Relaxed surfaces of BiSc2O2 (I4/mmm)

Miller indices refer to the conventional cell with roughly a = 3.7 Å, c = 12.7 Å. A slab's termination, or an adsorbate's site, needn't be the most stable one. Unless it was free, the lattice is the bulk crystal's, which may come from another functional.

A (101) slab (8 Bi, 16 O and 16 Sc atoms), relaxed in r2SCAN:
40
Lattice="6.8999 0 0 1.9398 7.0551 0 0 0 28.9697" pbc="T T F"
Bi 8.708 7.01 7.957
O 3.477 0.942 8.266
O 4.664 4.392 8.253
Sc 5.84 6.043 8.587
Sc 4.849 2.402 8.669
Sc 3.203 4.859 9.714
Sc 2.105 1.256 9.754
O 3.432 2.842 10.027
O 4.55 6.333 10.099
Bi 6.951 3.669 10.856
Bi 5.955 0.232 10.974
O 2.521 1.189 11.826
O 3.479 4.737 11.811
Sc 3.881 2.729 12.086
Sc 4.885 6.233 12.149
Sc 1.12 1.596 13.306
Sc 2.081 5.111 13.313
O 2.505 3.105 13.602
O 3.467 6.631 13.606
Bi 4.977 0.518 14.427
Bi 5.914 4.076 14.543
O 1.485 1.489 15.368
O 2.463 5.018 15.363
Sc 2.871 2.999 15.663
Sc 3.849 6.538 15.657
Sc 7.945 5.416 16.82
Sc 7.009 1.865 16.884
O 1.469 3.405 17.144
O 2.451 6.913 17.158
Bi 4.935 4.362 17.996
Bi 3.94 0.925 18.113
O 0.558 1.753 18.942
O 8.28 5.316 18.871
Sc 1.885 3.339 19.216
Sc 2.727 6.79 19.256
Sc 6.041 2.192 20.301
Sc 6.99 5.606 20.383
O 6.227 0.202 20.717
O 7.413 3.652 20.704
Bi 4.122 4.639 21.012

A (219) slab (10 Bi, 20 O and 20 Sc atoms), relaxed in r2SCAN:
50
Lattice="8.1805 0 0 -2.4542 9.753 0 0 0 25.0939" pbc="T T F"
O -1.053 6.958 7.49
Bi 1.216 2.735 7.786
Sc -0.089 8.729 7.83
O 1.435 7.457 7.938
Sc 0.42 5.749 8.138
O 4.157 8.395 8.343
Bi 6.326 3.608 8.689
Sc 5.606 7.102 8.786
Sc 7.39 0.472 8.951
O -1.634 8.921 9.087
O 0.863 9.573 9.411
Sc 2.525 8.226 9.486
Bi 3.403 5.094 9.922
Sc 4.126 1.685 9.961
O 5.717 0.376 10.104
O 0.017 0.943 10.755
Sc -0.736 9.508 10.858
Sc 0.79 2.86 10.975
Bi -0.101 6.331 11.063
O 2.474 1.618 11.186
O 4.9 2.218 11.766
Sc 6.519 0.971 11.969
Sc 5.753 4.086 12.042
Bi 4.774 7.352 11.957
O 7.364 2.823 12.314
O 1.634 3.48 12.779
Sc 3.246 2.217 13.052
Sc 2.479 5.332 13.125
Bi 1.77 8.704 13.137
O 4.099 4.084 13.328
O 6.524 4.685 13.908
Bi -1.535 9.725 14.031
Sc 0.028 3.443 14.119
Sc -0.9 6.548 14.236
O 0.801 5.36 14.339
O 3.281 5.927 14.99
Sc 4.872 4.618 15.133
Bi 5.596 1.208 15.172
Sc 4.02 7.83 15.607
O 5.681 6.483 15.683
O -0.003 7.135 16.007
Sc 1.608 5.831 16.143
Sc 0.939 8.954 16.308
Bi 2.672 2.694 16.405
O 2.387 7.661 16.751
Sc 0.398 0.554 16.956
O 5.109 8.599 17.156
Bi -0.398 3.568 17.308
Sc -1.547 7.327 17.264
O -0.583 9.098 17.604

A (103) slab (6 Bi, 12 O and 12 Sc atoms), relaxed in r2SCAN:
30
Lattice="3.6584 0 0 -1.8292 8.428 0 0 0 30.1715" pbc="T T F"
O 1.829 2.368 7.403
Sc 0 3.076 8.038
Bi 1.829 6.013 8.078
Sc 1.829 0.463 8.28
O 0 1.202 8.841
O 1.829 0.054 10.267
Sc 0 0.766 10.912
Sc 0 6.502 10.914
Bi 1.829 3.575 10.974
O 1.829 7.253 11.598
O 0 6.051 12.97
Sc 1.829 6.8 13.602
Bi 1.829 1.229 13.753
Sc 0 4.141 13.75
O 1.829 4.884 14.387
O 0 3.725 15.785
Sc 1.829 4.469 16.421
Bi 0 7.38 16.419
Sc 0 1.809 16.57
O 1.829 2.558 17.202
O 0 1.356 18.573
Bi 0 5.035 19.197
Sc 1.829 2.107 19.258
Sc 1.829 7.843 19.259
O 1.829 0.127 19.904
O 1.829 7.408 21.331
Sc 0 8.146 21.892
Bi 0 2.596 22.094
Sc 1.829 5.533 22.133
O 0 6.242 22.769

A (001) slab (4 Bi, 8 O and 8 Sc atoms), relaxed in r2SCAN:
20
Lattice="3.6584 0 0 0 7.3169 0 0 0 27.6932" pbc="T T F"
Bi 0 0 7.488
Sc 1.829 1.656 9.668
Sc 1.829 5.66 9.668
O 1.829 3.658 10.311
O 0 1.798 10.668
O 0 5.519 10.668
O 1.829 0 10.849
Sc 0 3.658 11.454
Sc 0 0 11.745
Bi 1.829 1.936 13.847
Bi 1.829 5.381 13.847
Sc 0 0 15.948
Sc 0 3.658 16.239
O 1.829 0 16.844
O 0 1.798 17.025
O 0 5.519 17.025
O 1.829 3.658 17.383
Sc 1.829 1.656 18.025
Sc 1.829 5.66 18.025
Bi 0 0 20.205

A (217) slab (18 Bi, 36 O and 36 Sc atoms), relaxed in r2SCAN:
90
Lattice="8.6242 0 0 -1.5519 16.2872 0 0 0 25.871" pbc="T T F"
Bi 0.365 0.989 7.568
O 4.336 3.002 7.768
O 3.458 11.222 7.806
Bi -0.31 10.986 8.208
O 4.956 0.563 8.339
Sc 3.211 1.467 8.302
Sc 6.177 2.143 8.341
O 4.186 8.766 8.255
Sc 2.398 9.655 8.286
Sc 5.349 10.41 8.383
Bi 0.953 3.892 8.706
O 5.272 6.094 8.758
O 4.527 14.271 8.778
Sc 4.122 4.507 9.045
Sc 3.318 12.74 9.067
Sc 6.329 13.649 9.53
O 5.977 3.781 9.587
Sc 7.077 5.494 9.57
O 5.132 11.982 9.635
Sc 4.823 7.712 9.841
Sc 4.066 15.839 9.946
Bi 1.009 14.695 9.998
Bi 1.822 6.928 10.125
O 6.661 1.38 10.172
O 5.822 9.538 10.179
O 6.765 7.207 10.632
Sc -0.038 0.809 10.678
Sc -0.85 9.024 10.695
O 5.989 15.307 10.678
Bi 3.282 2.014 11.319
Bi 2.439 10.283 11.274
O 6.664 12.934 11.413
Sc 6.351 2.991 11.45
O 7.398 4.812 11.461
Sc 5.548 11.161 11.467
O 8.24 2.406 11.984
Sc 0.669 4.193 11.994
O 7.436 10.564 11.998
Sc -0.07 12.319 11.983
Bi 3.012 13.496 12.217
Bi 3.905 5.425 12.358
O 0.403 0.018 12.578
Sc 7.079 6.493 12.614
O -0.415 8.205 12.593
Sc 6.357 14.596 12.608
O 0.285 5.8 13.293
Sc 1.403 7.509 13.263
O -0.449 13.9 13.278
Sc 0.681 15.612 13.257
Bi 5.406 0.392 13.513
Bi 4.747 8.609 13.654
Sc 0.018 1.625 13.877
O 1.072 3.411 13.887
Sc -0.795 9.786 13.888
O 0.323 11.541 13.873
O 1.913 1.005 14.41
Sc 2.961 2.827 14.42
Sc 2.211 10.944 14.404
O 1.096 9.171 14.458
Bi 6.03 3.804 14.552
Bi 5.321 11.822 14.597
Sc 0.726 5.009 15.193
O 1.77 6.798 15.193
Sc -0.014 13.081 15.176
O 0.994 14.898 15.239
O 2.651 4.438 15.699
O 1.938 12.567 15.692
Bi 5.937 15.177 15.746
Sc 3.694 6.266 15.925
Bi 6.75 7.41 15.872
Sc 2.937 14.393 16.03
O 2.628 10.123 16.236
Sc 2.235 0.324 16.301
O 3.334 2.037 16.284
Sc 1.43 8.456 16.341
Sc 5.189 1.311 16.826
Sc 4.441 9.365 16.804
O 3.232 7.834 17.092
O 2.488 16.011 17.113
Bi 8.358 1.925 17.165
Sc 3.135 3.675 17.53
O 4.355 5.255 17.532
Sc 2.41 11.695 17.488
Sc 6.101 4.351 17.569
Sc 5.362 12.45 17.585
O 3.574 13.339 17.616
Bi -0.554 11.119 17.663
O 4.975 2.816 18.103
O 4.301 10.883 18.065
Bi 0.322 4.829 18.303

A (102) slab (14 Bi, 28 O and 28 Sc atoms), relaxed in r2SCAN:
70
Lattice="7.3169 0 0 0 14.7377 0 0 0 26.015" pbc="T T F"
O 0.01 10.84 7.419
O 3.652 11.08 7.471
Sc 1.766 11.728 7.978
Sc 5.548 11.687 7.996
Bi 7.307 14.332 7.966
Sc 0.037 9.183 8.683
Sc 3.623 9.274 8.692
Bi 1.859 6.526 8.861
O 1.824 2.89 8.995
O 5.491 2.872 8.993
Bi 5.501 6.389 9.052
O 5.492 10.006 9.061
O 1.822 10.1 9.112
Sc 3.656 3.63 9.531
Sc 7.316 3.675 9.484
Sc 1.763 1.146 10.077
Sc 5.551 1.143 10.088
O 3.656 1.848 10.544
Bi 3.672 12.912 10.625
O 0.001 1.998 10.659
O 0.007 9.268 10.7
O 3.652 9.284 10.704
Bi 7.291 12.847 10.721
Sc 1.824 10.12 11.222
Sc 5.493 10.09 11.193
Sc 0.017 7.464 11.709
Sc 3.642 7.471 11.727
Bi 5.459 4.703 12.115
O 1.814 0.955 12.177
O 5.501 0.981 12.203
Bi 1.867 4.617 12.228
O 1.827 8.342 12.24
O 5.49 8.317 12.217
Sc 0.007 1.823 12.748
Sc 3.649 1.774 12.67
Sc 1.822 13.926 13.267
Sc 5.498 13.975 13.345
O 3.645 0.031 13.812
O 0.015 0.057 13.838
O 0.002 7.407 13.775
O 3.656 7.432 13.798
Bi 7.279 11.133 13.787
Bi 3.687 11.047 13.9
Sc 1.812 8.285 14.306
Sc 5.504 8.279 14.288
Sc 0.005 5.629 14.793
Sc 3.653 5.66 14.822
Bi 1.855 2.903 15.294
O 1.822 6.482 15.315
O 5.494 6.465 15.311
Bi 5.474 2.838 15.39
O 1.829 13.751 15.356
O 5.49 13.902 15.471
Sc 0.066 14.604 15.938
Sc 3.595 14.607 15.927
Sc 1.83 12.075 16.531
Sc 5.49 12.12 16.484
O 0.007 5.65 16.903
O 3.654 5.744 16.954
Bi 3.645 9.361 16.963
O 0.006 12.859 17.02
O 3.655 12.878 17.022
Bi 7.287 9.224 17.154
Sc 5.524 6.475 17.323
Sc 1.792 6.566 17.332
Bi 1.839 1.418 18.049
Sc 0.064 4.022 18.037
Sc 3.598 4.063 18.019
O 5.494 4.67 18.544
O 1.82 4.909 18.596

A (104) slab (18 Bi, 36 O and 36 Sc atoms), relaxed in r2SCAN:
90
Lattice="7.3169 0 0 0 19.4374 0 0 0 25.7355" pbc="T T F"
Bi 7.301 0.374 7.542
O 1.793 4.925 7.496
O 5.513 4.929 7.492
Sc 1.668 2.963 8.146
Sc 5.637 2.967 8.153
Sc 3.654 5.428 8.219
Sc 7.31 5.649 8.206
O 0.002 13.026 8.414
O 3.664 13.007 8.408
Bi 5.516 8.382 8.543
O 3.653 3.356 8.594
Bi 1.849 8.346 8.562
O 7.313 3.751 8.957
Sc 3.673 11.035 9.127
Sc 7.309 11.054 9.131
Sc 1.84 13.628 9.129
Sc 5.486 13.649 9.111
O 1.835 11.725 9.769
O 5.489 11.764 9.802
Bi 3.669 16.343 9.898
Bi 7.313 16.42 9.86
O 1.797 2.19 10.025
O 5.511 2.204 10.041
Sc 1.706 0.136 10.338
Sc 5.607 0.156 10.327
Sc 3.648 2.744 10.672
Sc 0.001 2.836 10.847
O 3.652 0.652 10.905
O 3.67 10.438 11.068
O 7.311 10.451 11.072
O 0.002 0.808 11.223
Bi 1.919 5.505 11.203
Bi 5.391 5.537 11.174
Sc 3.674 8.394 11.516
Sc 7.303 8.408 11.487
Sc 1.835 11.036 11.783
Sc 5.487 11.07 11.802
Bi 3.604 13.938 12.134
Bi 0.048 14.006 12.069
O 1.826 9.037 12.236
O 5.499 18.792 12.238
O 5.493 9.083 12.289
O 1.816 18.773 12.257
Sc 5.49 16.787 12.624
Sc 1.829 16.785 12.794
Sc 3.658 19.414 12.942
Sc 7.314 19.412 13.111
O 7.311 7.679 13.447
O 3.661 7.724 13.5
O 3.672 17.426 13.478
O 7.306 17.407 13.498
Bi 1.884 2.823 13.602
Bi 5.439 2.755 13.667
Sc 0.001 5.692 13.933
Sc 3.653 5.726 13.953
Sc 1.813 8.368 14.219
Sc 5.502 8.353 14.248
Bi 3.569 11.256 14.533
O 5.486 15.953 14.512
Bi 0.096 11.225 14.561
O 1.817 6.324 14.668
O 5.494 6.31 14.663
O 1.836 16.11 14.83
Sc 5.487 13.926 14.888
Sc 1.839 14.018 15.064
Sc 3.782 16.625 15.398
Sc 7.198 16.606 15.408
O 3.691 14.572 15.71
O 7.293 14.558 15.695
Bi 1.819 0.419 15.838
Bi 5.491 0.341 15.875
O 7.315 4.998 15.934
O 3.653 5.036 15.967
Sc 0.002 3.112 16.624
Sc 3.648 3.134 16.606
Sc 1.815 5.726 16.609
Sc 5.495 5.708 16.604
O 5.491 13.011 16.778
O 1.834 13.406 17.142
Bi 3.638 8.416 17.173
Bi 7.288 8.38 17.192
O 5.486 3.735 17.321
O 1.823 3.755 17.328
Sc 5.494 11.113 17.529
Sc 1.833 11.333 17.517
Sc 3.819 13.799 17.589
Sc 7.167 13.795 17.583
O 3.695 11.837 18.24
O 7.291 11.833 18.243
Bi 5.504 16.388 18.193

A (217) slab (9 Bi, 18 O and 18 Sc atoms), relaxed in r2SCAN with the first 18 atoms held:
45
Lattice="8.1805 0 0 0.8181 8.5853 0 0 0 25.5662" pbc="T T F"
O 1.636 7.294 10.802
Sc 8.181 8.571 10.757
Bi 6.544 3.274 11.107
O 4.09 7.839 11.412
Sc 5.726 6.562 11.457
Sc 4.09 1.077 11.976
O 6.544 8.385 12.021
Bi 3.272 4.365 12.326
O 8.181 0.345 12.631
Sc 2.454 7.654 12.676
O 2.454 0.891 13.24
Sc 0.818 2.168 13.195
Bi 8.181 5.456 13.545
O 4.908 1.437 13.85
Sc 6.544 0.159 13.895
Sc 5.726 3.259 14.414
O 7.362 1.982 14.459
Bi 4.908 6.548 14.764
Bi 7.352 0.423 7.585
O 5.526 4.659 7.683
Sc 6.971 3.389 8.075
O 8.026 5.034 8.259
Sc 6.563 6.4 8.335
Bi 4.524 1.262 8.664
O 2.534 5.803 8.804
Sc 4.03 4.536 9.004
O 4.914 6.291 9.577
Sc 3.271 7.544 9.574
Sc 0.894 5.503 9.922
Bi 1.546 2.422 10.061
O 7.369 6.727 10.179
Sc 3.308 1.245 15.12
O 1.666 2.517 15.157
O 4.105 3.087 15.757
Sc 2.447 4.361 15.975
Bi 1.86 7.646 16.131
O 6.611 3.681 16.204
Sc 8.168 2.324 16.294
Sc 7.553 5.424 16.771
O 0.787 4.084 17.07
Bi 5.758 0.383 17.436
Sc 5.085 3.527 17.496
O 3.539 4.821 17.644
Sc 4.552 6.52 17.707
O 6.049 5.318 18.091
